Relaxed structures from a DFT study of these cases:
- a 2-atom Ag cluster on α-cristobalite SiO2(101) with 4.9 single silanols per nm²
- a single Ag adatom on α-cristobalite SiO2(101) with 4.9 single silanols per nm²
- a 3-atom Ag cluster on α-cristobalite SiO2(101) with 4.9 single silanols per nm²
- a 4-atom Ag cluster on α-cristobalite SiO2(101) with 4.9 single silanols per nm²
- a 5-atom Ag cluster on α-cristobalite SiO2(101) with 4.9 single silanols per nm²
- a 6-atom Ag cluster on α-cristobalite SiO2(101) with 4.9 single silanols per nm²

They can include metastable forms and reference structures, such as a clean host or a free molecule. Learned potentials proposed many of the starting structures, and made any amorphous part.

A clean slab (H16O64Si32), relaxed in r2SCAN+rVV10 with the first 40 atoms held:
112
Lattice="12.8567 0 0 -2.0524 12.6918 0 0 0 26.8" pbc="T T F"
H 7.08 2.814 2
H 3.353 5.987 2
H -0.375 9.16 2
H 8.755 12.333 2
H 1.73 0.184 2.474
H 10.859 3.357 2.474
H 7.132 6.53 2.474
H 3.405 9.703 2.474
O 5.86 1.102 3.332
O 2.133 4.275 3.332
O 11.262 7.448 3.332
O 7.535 10.621 3.332
Si 6.589 2.542 3.355
Si 2.862 5.715 3.355
Si -0.866 8.888 3.355
Si 8.264 12.061 3.355
Si 2.254 0.295 3.843
O 9.267 0.518 3.773
Si 11.383 3.467 3.843
O 5.539 3.691 3.773
Si 7.656 6.64 3.843
O 1.812 6.864 3.773
Si 3.929 9.813 3.843
O 10.941 10.037 3.773
O 0 2.816 3.898
O 9.129 5.989 3.898
O 5.402 9.162 3.898
O 1.675 12.335 3.898
Si 5.232 0.017 4.345
O 2.383 1.84 4.29
Si 1.505 3.19 4.345
O 11.512 5.013 4.29
Si 10.634 6.363 4.345
O 7.785 8.186 4.29
Si 6.907 9.536 4.345
O 4.058 11.359 4.29
O 7.806 2.578 4.414
O 4.078 5.75 4.414
O 0.351 8.923 4.414
O 9.481 12.096 4.414
Si 9.105 1.719 4.854
O 10.407 2.675 4.863
Si 5.378 4.892 4.854
O 6.68 5.848 4.863
Si 1.651 8.065 4.854
O 2.952 9.021 4.863
Si 10.78 11.238 4.854
O -0.775 12.194 4.863
O 5.247 0.658 5.824
O 1.52 3.832 5.824
O 10.649 7.005 5.824
O 6.922 10.177 5.824
O 8.915 1.148 6.354
O 5.188 4.321 6.354
O 1.461 7.494 6.354
O 10.59 10.667 6.354
O 0.04 2.191 7.243
O 9.169 5.364 7.243
O 5.442 8.537 7.243
O 1.714 11.71 7.243
Si 4.562 0.429 7.261
Si 0.835 3.602 7.261
Si 9.964 6.775 7.261
Si 6.237 9.948 7.261
O 3.554 1.649 7.583
O -0.174 4.822 7.583
O 8.956 7.995 7.583
O 5.229 11.167 7.583
Si 9.371 1.37 7.894
Si 5.644 4.543 7.894
Si 1.916 7.716 7.894
Si 11.046 10.889 7.894
O 10.841 0.766 8.161
O 7.113 3.939 8.161
O 3.386 7.112 8.161
O -0.341 10.285 8.161
O 9.486 2.939 8.257
O 5.759 6.112 8.257
O 2.031 9.285 8.257
O -1.696 12.458 8.257
O 5.718 0.448 8.394
Si 12.389 1.147 8.385
O 1.991 3.621 8.394
Si 8.662 4.32 8.385
O 11.12 6.794 8.394
Si 4.934 7.493 8.385
O 7.393 9.967 8.394
Si 1.207 10.666 8.385
Si 3.316 2.76 8.74
Si -0.411 5.933 8.74
Si 8.718 9.106 8.74
Si 4.991 12.279 8.74
O 8.309 0.59 8.834
O 4.582 3.763 8.834
O 0.855 6.936 8.834
O 9.984 10.109 8.834
O -0.227 1.83 9.845
O 8.902 5.003 9.845
O 5.175 8.176 9.845
O 1.448 11.348 9.845
H 0.679 1.785 10.18
O 2.966 2.026 10.15
H 9.809 4.958 10.18
O -0.761 5.199 10.15
H 6.082 8.131 10.18
O 8.368 8.371 10.15
H 2.354 11.304 10.18
O 4.641 11.544 10.15
H 3.358 1.161 10.317
H -0.37 4.334 10.317
H 8.76 7.507 10.317
H 5.033 10.68 10.317

A slab (AgH16O64Si32, net moment 1 μB), relaxed in r2SCAN+rVV10 with the first 40 atoms held:
113
Lattice="12.8567 0 0 -2.0524 12.6918 0 0 0 26.8" pbc="T T F"
H 7.08 2.814 2
H 3.353 5.987 2
H -0.375 9.16 2
H 8.755 12.333 2
H 1.73 0.184 2.474
H 10.859 3.357 2.474
H 7.132 6.53 2.474
H 3.405 9.703 2.474
O 5.86 1.102 3.332
O 2.133 4.275 3.332
O 11.262 7.448 3.332
O 7.535 10.621 3.332
Si 6.589 2.542 3.355
Si 2.862 5.715 3.355
Si -0.866 8.888 3.355
Si 8.264 12.061 3.355
Si 2.254 0.294 3.843
O 9.267 0.518 3.774
Si 11.383 3.467 3.843
O 5.539 3.691 3.774
Si 7.656 6.64 3.843
O 1.812 6.864 3.774
Si 3.929 9.813 3.843
O 10.941 10.037 3.774
O 0 2.816 3.898
O 9.129 5.989 3.898
O 5.402 9.162 3.898
O 1.675 12.335 3.898
Si 5.232 0.017 4.345
O 2.383 1.84 4.29
Si 1.505 3.19 4.345
O 11.512 5.013 4.29
Si 10.634 6.363 4.345
O 7.785 8.186 4.29
Si 6.907 9.536 4.345
O 4.058 11.359 4.29
O 7.806 2.578 4.414
O 4.078 5.75 4.414
O 0.351 8.923 4.414
O 9.48 12.096 4.414
Si 10.775 11.236 4.849
Si 9.108 1.72 4.853
O 10.408 2.677 4.865
Si 5.378 4.892 4.857
O 6.681 5.848 4.865
Si 1.649 8.064 4.853
O 2.952 9.022 4.867
O -0.773 12.187 4.868
O 5.226 0.628 5.846
O 1.529 3.843 5.817
O 10.67 7.01 5.821
O 6.945 10.182 5.821
O 10.534 10.651 6.334
O 8.936 1.147 6.353
O 5.194 4.332 6.363
O 1.454 7.489 6.35
O 0.158 2.123 7.244
O 9.236 5.321 7.22
O 5.496 8.5 7.216
Si 4.617 0.409 7.326
Si 0.887 3.57 7.267
Si 10.008 6.744 7.262
Si 6.285 9.914 7.261
O 1.765 11.691 7.355
O -0.168 4.744 7.617
O 8.976 7.935 7.607
O 5.262 11.115 7.607
O 3.624 1.623 7.705
Si 9.449 1.354 7.878
Si 5.695 4.539 7.893
Si 1.943 7.671 7.883
Si 11.059 10.821 7.854
O -0.333 10.155 7.996
O 10.922 0.742 8.104
O 7.167 3.918 8.111
O 3.425 7.073 8.094
O 9.554 2.918 8.265
O 5.818 6.106 8.278
O 2.045 9.23 8.304
O -1.631 12.376 8.253
O 5.821 0.412 8.411
Si 12.475 1.083 8.373
O 2.061 3.637 8.372
Si 8.713 4.291 8.365
O 11.169 6.762 8.39
Si 4.963 7.472 8.358
O 7.441 9.928 8.39
Si 1.175 10.589 8.377
O 8.409 0.564 8.831
Si 3.37 2.79 8.808
Si -0.377 5.884 8.751
O 0.91 6.863 8.831
Si 8.753 9.057 8.757
O 10.033 10.046 8.838
Si 5.101 12.249 8.75
O 4.658 3.769 8.864
O -0.158 1.747 9.841
O 8.927 4.992 9.822
O 5.136 8.198 9.81
O 1.29 11.269 9.853
H 0.746 1.721 10.187
H 9.817 4.915 10.193
O -0.738 5.197 10.182
H 6.023 8.165 10.194
O 8.405 8.339 10.174
H 4.83 10.569 10.215
O 4.921 11.531 10.208
O 2.944 2.195 10.253
H 8.75 7.451 10.32
H -0.282 4.383 10.419
H 0.974 10.782 10.618
H 3.58 1.668 10.778
Ag 5.223 0.101 11.479

A slab (AgH16O64Si32, net moment 1 μB), relaxed in r2SCAN+rVV10 with the first 40 atoms held:
113
Lattice="12.8567 0 0 -2.0524 12.6918 0 0 0 26.8" pbc="T T F"
H 7.08 2.814 2
H 3.353 5.987 2
H -0.375 9.16 2
H 8.755 12.333 2
H 1.73 0.184 2.474
H 10.859 3.357 2.474
H 7.132 6.53 2.474
H 3.405 9.703 2.474
O 5.86 1.102 3.332
O 2.133 4.275 3.332
O 11.262 7.448 3.332
O 7.535 10.621 3.332
Si 6.589 2.542 3.355
Si 2.862 5.715 3.355
Si -0.866 8.888 3.355
Si 8.264 12.061 3.355
Si 2.254 0.294 3.843
O 9.267 0.518 3.774
Si 11.383 3.467 3.843
O 5.539 3.691 3.774
Si 7.656 6.64 3.843
O 1.812 6.864 3.774
Si 3.929 9.813 3.843
O 10.941 10.037 3.774
O 0 2.816 3.898
O 9.129 5.989 3.898
O 5.402 9.162 3.898
O 1.675 12.335 3.898
Si 5.232 0.017 4.345
O 2.383 1.84 4.29
Si 1.505 3.19 4.345
O 11.512 5.013 4.29
Si 10.634 6.363 4.345
O 7.785 8.186 4.29
Si 6.907 9.536 4.345
O 4.058 11.359 4.29
O 7.806 2.578 4.414
O 4.078 5.75 4.414
O 0.351 8.923 4.414
O 9.48 12.096 4.414
Si 1.652 8.066 4.848
Si 9.105 1.718 4.852
O 10.407 2.675 4.865
Si 5.378 4.89 4.852
O 6.678 5.849 4.866
O 2.953 9.022 4.865
Si 10.78 11.237 4.853
O -0.775 12.195 4.864
O 5.257 0.667 5.821
O 1.504 3.834 5.827
O 10.651 7.006 5.825
O 6.917 10.177 5.827
O 8.916 1.134 6.346
O 5.191 4.302 6.346
O 1.472 7.484 6.344
O 10.598 10.645 6.344
O 1.723 11.734 7.248
Si 4.578 0.448 7.263
O 0.056 2.215 7.3
Si 0.848 3.625 7.286
O 9.181 5.374 7.26
Si 9.976 6.784 7.27
O 5.459 8.554 7.286
Si 6.255 9.966 7.279
O 3.577 1.671 7.587
O -0.139 4.856 7.635
O 8.971 8.006 7.599
O 5.249 11.185 7.61
Si 9.408 1.362 7.873
Si 5.682 4.529 7.873
Si 1.956 7.737 7.866
Si 11.084 10.88 7.874
O 10.868 0.727 8.12
O 7.147 3.909 8.128
O 3.412 7.09 8.144
O -0.305 10.26 8.13
O 9.543 2.934 8.214
O 5.803 6.103 8.212
O 2.101 9.306 8.203
O -1.644 12.453 8.204
O 5.734 0.464 8.396
Si 12.409 1.119 8.393
O 2.031 3.65 8.394
Si 8.693 4.296 8.376
O 11.132 6.804 8.403
Si 4.964 7.469 8.387
O 7.421 9.988 8.402
Si 1.237 10.662 8.369
Si 3.347 2.779 8.749
Si 8.749 9.13 8.748
O 8.343 0.614 8.837
O 4.623 3.775 8.841
Si -0.378 5.99 8.771
O 0.891 6.998 8.835
O 10.027 10.117 8.834
Si 5.016 12.315 8.752
O 1.465 11.303 9.847
O -0.263 1.71 9.89
O 8.912 4.933 9.856
O 5.17 8.07 9.885
H 0.638 1.762 10.233
O 2.994 2.059 10.163
H 9.795 4.84 10.235
O -0.7 5.344 10.225
H 6.072 8.04 10.232
O 8.392 8.424 10.172
H 2.363 11.242 10.199
O 4.658 11.627 10.183
H 3.456 1.247 10.393
H 8.903 7.654 10.439
H 5.224 10.924 10.511
H 0.023 4.928 10.71
Ag 2.873 5.643 10.713

A slab (AgH16O64Si32, net moment 1 μB), relaxed in r2SCAN+rVV10 with the first 40 atoms held:
113
Lattice="12.8567 0 0 -2.0524 12.6918 0 0 0 26.8" pbc="T T F"
H 7.08 2.814 2
H 3.353 5.987 2
H -0.375 9.16 2
H 8.755 12.333 2
H 1.73 0.184 2.474
H 10.859 3.357 2.474
H 7.132 6.53 2.474
H 3.405 9.703 2.474
O 5.86 1.102 3.332
O 2.133 4.275 3.332
O 11.262 7.448 3.332
O 7.535 10.621 3.332
Si 6.589 2.542 3.355
Si 2.862 5.715 3.355
Si -0.866 8.888 3.355
Si 8.264 12.061 3.355
Si 2.254 0.294 3.843
O 9.267 0.518 3.774
Si 11.383 3.467 3.843
O 5.539 3.691 3.774
Si 7.656 6.64 3.843
O 1.812 6.864 3.774
Si 3.929 9.813 3.843
O 10.941 10.037 3.774
O 0 2.816 3.898
O 9.129 5.989 3.898
O 5.402 9.162 3.898
O 1.675 12.335 3.898
Si 5.232 0.017 4.345
O 2.383 1.84 4.29
Si 1.505 3.19 4.345
O 11.512 5.013 4.29
Si 10.634 6.363 4.345
O 7.785 8.186 4.29
Si 6.907 9.536 4.345
O 4.058 11.359 4.29
O 7.806 2.578 4.414
O 4.078 5.75 4.414
O 0.351 8.923 4.414
O 9.48 12.096 4.414
Si 1.652 8.066 4.848
Si 9.105 1.718 4.853
O 10.407 2.675 4.865
Si 5.378 4.891 4.852
O 6.679 5.85 4.866
O 2.954 9.022 4.866
Si 10.78 11.237 4.853
O -0.775 12.194 4.864
O 5.256 0.665 5.822
O 1.505 3.834 5.827
O 10.653 7.008 5.824
O 6.919 10.176 5.827
O 8.915 1.136 6.347
O 5.192 4.306 6.347
O 1.469 7.485 6.345
O 10.595 10.646 6.345
O 1.722 11.729 7.248
Si 4.577 0.444 7.264
O 0.055 2.209 7.293
Si 0.846 3.62 7.284
O 9.184 5.369 7.254
Si 9.975 6.782 7.266
O 5.457 8.551 7.279
Si 6.254 9.962 7.277
O 3.575 1.667 7.588
O -0.143 4.849 7.632
O 8.966 8 7.594
O 5.247 11.18 7.608
Si 9.403 1.362 7.877
Si 5.679 4.531 7.876
Si 1.95 7.733 7.869
Si 11.078 10.877 7.876
O 10.864 0.731 8.125
O 7.145 3.915 8.134
O 3.408 7.091 8.142
O -0.311 10.259 8.132
O 9.536 2.933 8.223
O 5.797 6.104 8.222
O 2.092 9.302 8.211
O -1.652 12.449 8.212
O 5.733 0.461 8.397
Si 12.407 1.119 8.393
O 2.027 3.645 8.394
Si 8.692 4.299 8.376
O 11.131 6.805 8.399
Si 4.96 7.472 8.386
O 7.417 9.982 8.403
Si 1.232 10.66 8.371
Si 3.345 2.776 8.749
Si 8.744 9.121 8.747
O 8.339 0.609 8.838
O 4.62 3.772 8.841
Si -0.384 5.984 8.768
O 0.888 6.987 8.836
O 10.02 10.111 8.834
Si 5.013 12.308 8.751
O 1.459 11.306 9.848
O -0.257 1.722 9.886
O 8.918 4.949 9.851
O 5.165 8.087 9.879
H 0.644 1.751 10.23
O 2.992 2.056 10.164
H 9.805 4.863 10.222
O -0.72 5.333 10.217
H 6.064 8.045 10.231
O 8.392 8.408 10.168
H 2.356 11.244 10.201
O 4.657 11.612 10.179
H 3.455 1.244 10.393
H 8.871 7.607 10.404
H 5.193 10.872 10.476
H -0.024 4.849 10.676
Ag 2.87 5.635 10.72

A slab (AgH16O64Si32, net moment 1 μB), relaxed in r2SCAN+rVV10 with the first 40 atoms held:
113
Lattice="12.8567 0 0 -2.0524 12.6918 0 0 0 26.8" pbc="T T F"
H 7.08 2.814 2
H 3.353 5.987 2
H -0.375 9.16 2
H 8.755 12.333 2
H 1.73 0.184 2.474
H 10.859 3.357 2.474
H 7.132 6.53 2.474
H 3.405 9.703 2.474
O 5.86 1.102 3.332
O 2.133 4.275 3.332
O 11.262 7.448 3.332
O 7.535 10.621 3.332
Si 6.589 2.542 3.355
Si 2.862 5.715 3.355
Si -0.866 8.888 3.355
Si 8.264 12.061 3.355
Si 2.254 0.294 3.843
O 9.267 0.518 3.774
Si 11.383 3.467 3.843
O 5.539 3.691 3.774
Si 7.656 6.64 3.843
O 1.812 6.864 3.774
Si 3.929 9.813 3.843
O 10.941 10.037 3.774
O 0 2.816 3.898
O 9.129 5.989 3.898
O 5.402 9.162 3.898
O 1.675 12.335 3.898
Si 5.232 0.017 4.345
O 2.383 1.84 4.29
Si 1.505 3.19 4.345
O 11.512 5.013 4.29
Si 10.634 6.363 4.345
O 7.785 8.186 4.29
Si 6.907 9.536 4.345
O 4.058 11.359 4.29
O 7.806 2.578 4.414
O 4.078 5.75 4.414
O 0.351 8.923 4.414
O 9.48 12.096 4.414
Si 9.101 1.718 4.849
Si 5.381 4.894 4.847
O 10.407 2.669 4.865
O 6.68 5.851 4.862
Si 1.651 8.063 4.852
O 2.95 9.022 4.863
Si 10.78 11.239 4.855
O -0.774 12.194 4.863
O 5.231 0.654 5.828
O 1.537 3.81 5.834
O 10.657 7.007 5.824
O 6.932 10.188 5.819
O 8.858 1.139 6.335
O 5.213 4.315 6.344
O 1.469 7.465 6.342
O 10.602 10.679 6.362
O 5.451 8.546 7.222
Si 4.584 0.448 7.289
O 0.05 2.182 7.261
Si 0.869 3.577 7.282
O 9.24 5.335 7.257
Si 10.006 6.761 7.275
Si 6.254 9.95 7.257
O 1.74 11.726 7.311
O 3.587 1.669 7.632
O -0.129 4.806 7.599
O 8.981 7.962 7.617
O 5.245 11.163 7.596
Si 9.386 1.328 7.853
Si 5.712 4.562 7.863
Si 1.953 7.685 7.872
Si 11.063 10.883 7.903
O 10.85 0.674 7.996
O 7.17 3.929 8.129
O 3.427 7.081 8.124
O 9.538 2.89 8.232
O 5.839 6.133 8.205
O 2.066 9.261 8.203
O -0.322 10.271 8.157
O -1.683 12.448 8.299
O 5.767 0.473 8.391
Si 12.359 1.122 8.362
O 2.02 3.583 8.421
Si 8.724 4.276 8.378
O 11.174 6.791 8.394
Si 4.97 7.485 8.355
O 7.413 9.95 8.385
Si 1.231 10.625 8.386
Si 5.018 12.28 8.747
O 8.356 0.564 8.842
Si 3.391 2.805 8.774
O 4.643 3.827 8.825
Si -0.365 5.92 8.751
O 0.907 6.918 8.838
Si 8.736 9.096 8.75
O 10.008 10.09 8.837
O 12.47 1.859 9.805
O 5.195 8.146 9.826
O 8.951 4.919 9.855
O 1.455 11.199 9.901
O 3.22 2.13 10.243
H 9.857 4.884 10.191
O -0.712 5.193 10.165
H 6.099 8.103 10.167
O 8.369 8.401 10.176
H 2.373 11.318 10.19
O 4.64 11.565 10.161
H -0.309 4.334 10.334
H 8.853 7.612 10.436
H 5.059 10.724 10.37
H -0.014 1.333 10.543
H 3.96 2.193 10.85
Ag -0.28 12.556 11.105

A slab (AgH16O64Si32, net moment 1 μB), relaxed in r2SCAN+rVV10 with the first 40 atoms held:
113
Lattice="12.8567 0 0 -2.0524 12.6918 0 0 0 26.8" pbc="T T F"
H 7.08 2.814 2
H 3.353 5.987 2
H -0.375 9.16 2
H 8.755 12.333 2
H 1.73 0.184 2.474
H 10.859 3.357 2.474
H 7.132 6.53 2.474
H 3.405 9.703 2.474
O 5.86 1.102 3.332
O 2.133 4.275 3.332
O 11.262 7.448 3.332
O 7.535 10.621 3.332
Si 6.589 2.542 3.355
Si 2.862 5.715 3.355
Si -0.866 8.888 3.355
Si 8.264 12.061 3.355
Si 2.254 0.294 3.843
O 9.267 0.518 3.774
Si 11.383 3.467 3.843
O 5.539 3.691 3.774
Si 7.656 6.64 3.843
O 1.812 6.864 3.774
Si 3.929 9.813 3.843
O 10.941 10.037 3.774
O 0 2.816 3.898
O 9.129 5.989 3.898
O 5.402 9.162 3.898
O 1.675 12.335 3.898
Si 5.232 0.017 4.345
O 2.383 1.84 4.29
Si 1.505 3.19 4.345
O 11.512 5.013 4.29
Si 10.634 6.363 4.345
O 7.785 8.186 4.29
Si 6.907 9.536 4.345
O 4.058 11.359 4.29
O 7.806 2.578 4.414
O 4.078 5.75 4.414
O 0.351 8.923 4.414
O 9.48 12.096 4.414
Si 10.775 11.237 4.848
Si 9.108 1.72 4.852
O 10.408 2.677 4.863
Si 5.378 4.893 4.856
O 6.68 5.847 4.862
Si 1.65 8.065 4.852
O 2.952 9.021 4.864
O -0.773 12.187 4.866
O 5.222 0.627 5.845
O 1.528 3.843 5.815
O 10.669 7.01 5.82
O 6.944 10.18 5.82
O 1.456 7.49 6.349
O 10.535 10.654 6.333
O 8.94 1.149 6.353
O 5.196 4.335 6.363
O 0.16 2.124 7.241
O 9.234 5.322 7.218
O 5.493 8.501 7.214
Si 4.615 0.411 7.327
Si 0.886 3.571 7.264
Si 10.006 6.744 7.259
Si 6.283 9.914 7.26
O 1.763 11.693 7.359
O -0.169 4.745 7.612
O 8.977 7.937 7.603
O 5.264 11.117 7.605
O 3.624 1.624 7.706
Si 9.448 1.357 7.879
Si 5.692 4.541 7.894
Si 1.94 7.67 7.883
Si 11.055 10.822 7.854
O -0.337 10.159 7.998
O 10.923 0.752 8.11
O 7.165 3.926 8.117
O 3.423 7.078 8.097
O 9.545 2.919 8.269
O 5.811 6.107 8.281
O 2.037 9.229 8.302
O -1.639 12.377 8.255
O 5.823 0.414 8.406
Si 12.477 1.088 8.374
O 2.062 3.641 8.364
Si 8.711 4.296 8.366
O 11.169 6.762 8.385
Si 4.961 7.475 8.358
O 7.44 9.927 8.386
Si 1.172 10.59 8.378
Si -0.381 5.882 8.747
Si 5.1 12.249 8.749
O 8.41 0.561 8.828
Si 3.367 2.793 8.807
O 0.906 6.86 8.828
Si 8.751 9.055 8.753
O 10.028 10.046 8.835
O 4.654 3.77 8.863
O -0.152 1.753 9.84
O 8.928 4.998 9.821
O 5.135 8.201 9.81
O 1.285 11.264 9.857
H 0.756 1.738 10.177
H 9.821 4.928 10.185
O -0.741 5.193 10.177
H 6.025 8.172 10.189
O 8.405 8.334 10.169
H 4.838 10.567 10.213
O 4.918 11.53 10.204
O 2.933 2.204 10.252
H 8.737 7.44 10.306
H -0.298 4.37 10.405
H 0.954 10.78 10.617
H 3.565 1.672 10.78
Ag 5.183 0.108 11.441

A clean slab (H16O64Si32), relaxed in PBEsol with the first 40 atoms held:
112
Lattice="12.8567 0 0 -2.0524 12.6918 0 0 0 26.8" pbc="T T F"
H 7.08 2.814 2
H 3.353 5.987 2
H -0.375 9.16 2
H 8.755 12.333 2
H 1.73 0.184 2.474
H 10.859 3.357 2.474
H 7.132 6.53 2.474
H 3.405 9.703 2.474
O 5.86 1.102 3.332
O 2.133 4.275 3.332
O 11.262 7.448 3.332
O 7.535 10.621 3.332
Si 6.589 2.542 3.355
Si 2.862 5.715 3.355
Si -0.866 8.888 3.355
Si 8.264 12.061 3.355
Si 2.254 0.295 3.843
O 9.267 0.518 3.773
Si 11.383 3.467 3.843
O 5.539 3.691 3.773
Si 7.656 6.64 3.843
O 1.812 6.864 3.773
Si 3.929 9.813 3.843
O 10.941 10.037 3.773
O 0 2.816 3.898
O 9.129 5.989 3.898
O 5.402 9.162 3.898
O 1.675 12.335 3.898
Si 5.232 0.017 4.345
O 2.383 1.84 4.29
Si 1.505 3.19 4.345
O 11.512 5.013 4.29
Si 10.634 6.363 4.345
O 7.785 8.186 4.29
Si 6.907 9.536 4.345
O 4.058 11.359 4.29
O 7.806 2.578 4.414
O 4.078 5.75 4.414
O 0.351 8.923 4.414
O 9.481 12.096 4.414
Si 9.108 1.718 4.87
O 10.414 2.676 4.88
Si 5.38 4.891 4.87
O 6.687 5.849 4.88
Si 1.653 8.064 4.87
O 2.959 9.021 4.88
Si 10.782 11.237 4.87
O -0.768 12.195 4.88
O 5.25 0.657 5.832
O 1.523 3.83 5.832
O 10.652 7.003 5.832
O 6.925 10.176 5.832
O 8.917 1.166 6.388
O 5.19 4.339 6.388
O 1.463 7.512 6.388
O 10.592 10.685 6.388
Si 4.553 0.425 7.27
O 0.024 2.182 7.254
Si 0.825 3.598 7.27
O 9.153 5.355 7.254
Si 9.955 6.771 7.27
O 5.426 8.528 7.254
Si 6.228 9.944 7.27
O 1.699 11.701 7.254
O 3.535 1.65 7.576
O -0.192 4.823 7.576
O 8.937 7.996 7.576
O 5.21 11.169 7.576
Si 9.348 1.384 7.946
Si 5.62 4.557 7.946
Si 1.893 7.73 7.946
Si 11.023 10.903 7.946
O 10.822 0.79 8.247
O 7.095 3.963 8.247
O 3.368 7.136 8.247
O -0.359 10.309 8.247
O 9.458 2.952 8.339
O 5.731 6.125 8.339
O 2.004 9.298 8.339
O -1.724 12.471 8.339
O 5.705 0.46 8.415
Si 12.378 1.179 8.443
O 1.978 3.633 8.415
Si 8.65 4.351 8.443
O 11.107 6.806 8.415
Si 4.923 7.524 8.443
O 7.38 9.979 8.415
Si 1.196 10.697 8.443
Si 3.293 2.742 8.759
Si -0.434 5.915 8.759
Si 8.695 9.088 8.759
Si 4.968 12.261 8.759
O 8.289 0.576 8.881
O 4.562 3.749 8.881
O 0.835 6.922 8.881
O 9.964 10.095 8.881
O -0.195 1.909 9.883
O 8.935 5.082 9.883
O 5.207 8.255 9.883
O 1.48 11.428 9.883
H 0.745 1.875 10.17
O 2.907 1.97 10.152
H 9.874 5.048 10.17
O -0.82 5.143 10.152
H 6.147 8.221 10.17
O 8.309 8.316 10.152
H 2.42 11.394 10.17
O 4.582 11.489 10.152
H 3.232 1.053 10.251
H -0.495 4.226 10.251
H 8.634 7.399 10.251
H 4.907 10.572 10.251

A slab (AgH16O64Si32, net moment 1 μB), relaxed in PBEsol with the first 40 atoms held:
113
Lattice="12.8567 0 0 -2.0524 12.6918 0 0 0 26.8" pbc="T T F"
H 7.08 2.814 2
H 3.353 5.987 2
H -0.375 9.16 2
H 8.755 12.333 2
H 1.73 0.184 2.474
H 10.859 3.357 2.474
H 7.132 6.53 2.474
H 3.405 9.703 2.474
O 5.86 1.102 3.332
O 2.133 4.275 3.332
O 11.262 7.448 3.332
O 7.535 10.621 3.332
Si 6.589 2.542 3.355
Si 2.862 5.715 3.355
Si -0.866 8.888 3.355
Si 8.264 12.061 3.355
Si 2.254 0.294 3.843
O 9.267 0.518 3.774
Si 11.383 3.467 3.843
O 5.539 3.691 3.774
Si 7.656 6.64 3.843
O 1.812 6.864 3.774
Si 3.929 9.813 3.843
O 10.941 10.037 3.774
O 0 2.816 3.898
O 9.129 5.989 3.898
O 5.402 9.162 3.898
O 1.675 12.335 3.898
Si 5.232 0.017 4.345
O 2.383 1.84 4.29
Si 1.505 3.19 4.345
O 11.512 5.013 4.29
Si 10.634 6.363 4.345
O 7.785 8.186 4.29
Si 6.907 9.536 4.345
O 4.058 11.359 4.29
O 7.806 2.578 4.414
O 4.078 5.75 4.414
O 0.351 8.923 4.414
O 9.48 12.096 4.414
Si 9.103 1.717 4.866
O 10.414 2.669 4.882
Si 5.385 4.895 4.86
O 6.687 5.855 4.879
Si 1.653 8.061 4.868
O 2.956 9.024 4.88
Si 10.782 11.237 4.873
O -0.767 12.193 4.88
O 5.217 0.642 5.845
O 1.541 3.797 5.849
O 10.662 7.012 5.828
O 6.941 10.194 5.823
O 8.852 1.163 6.371
O 5.229 4.337 6.375
O 1.474 7.47 6.371
O 10.599 10.691 6.395
O 5.41 8.564 7.215
Si 4.567 0.453 7.316
O 0.035 2.166 7.29
Si 0.858 3.566 7.298
O 9.238 5.321 7.258
Si 9.999 6.758 7.279
Si 6.239 9.961 7.256
O 1.698 11.739 7.361
O -0.15 4.804 7.588
O 8.955 7.955 7.605
O 5.23 11.187 7.572
O 3.585 1.698 7.653
Si 9.356 1.343 7.909
Si 5.706 4.61 7.907
Si 1.93 7.694 7.921
Si 11.031 10.887 7.956
O 10.823 0.688 8.07
O 7.158 3.975 8.229
O 3.412 7.105 8.213
O -0.353 10.274 8.243
O 9.511 2.903 8.323
O 5.837 6.184 8.257
O 2.034 9.272 8.261
O 5.751 0.486 8.427
Si 12.337 1.139 8.431
Si 8.725 4.315 8.44
O 11.165 6.808 8.408
Si 4.958 7.538 8.402
O 7.389 9.958 8.402
O -1.716 12.45 8.381
O 1.996 3.592 8.46
Si 1.203 10.646 8.464
Si 3.386 2.831 8.805
Si -0.39 5.901 8.765
Si 8.701 9.07 8.763
Si 4.994 12.263 8.769
O 8.328 0.56 8.899
O 4.621 3.88 8.866
O 0.889 6.898 8.885
O 9.972 10.072 8.883
O 12.458 1.894 9.875
O 9.011 5.022 9.889
O 5.233 8.253 9.851
O 1.463 11.213 9.982
H 6.174 8.222 10.138
H 9.956 5.006 10.165
O -0.789 5.134 10.157
O 8.294 8.326 10.166
H 4.923 10.566 10.25
H 2.408 11.338 10.225
O 4.596 11.482 10.153
O 3.236 2.166 10.294
H -0.463 4.216 10.259
H 8.652 7.428 10.305
H 0.134 1.401 10.566
H 4.001 2.269 10.883
Ag 1.85 0.026 11.161
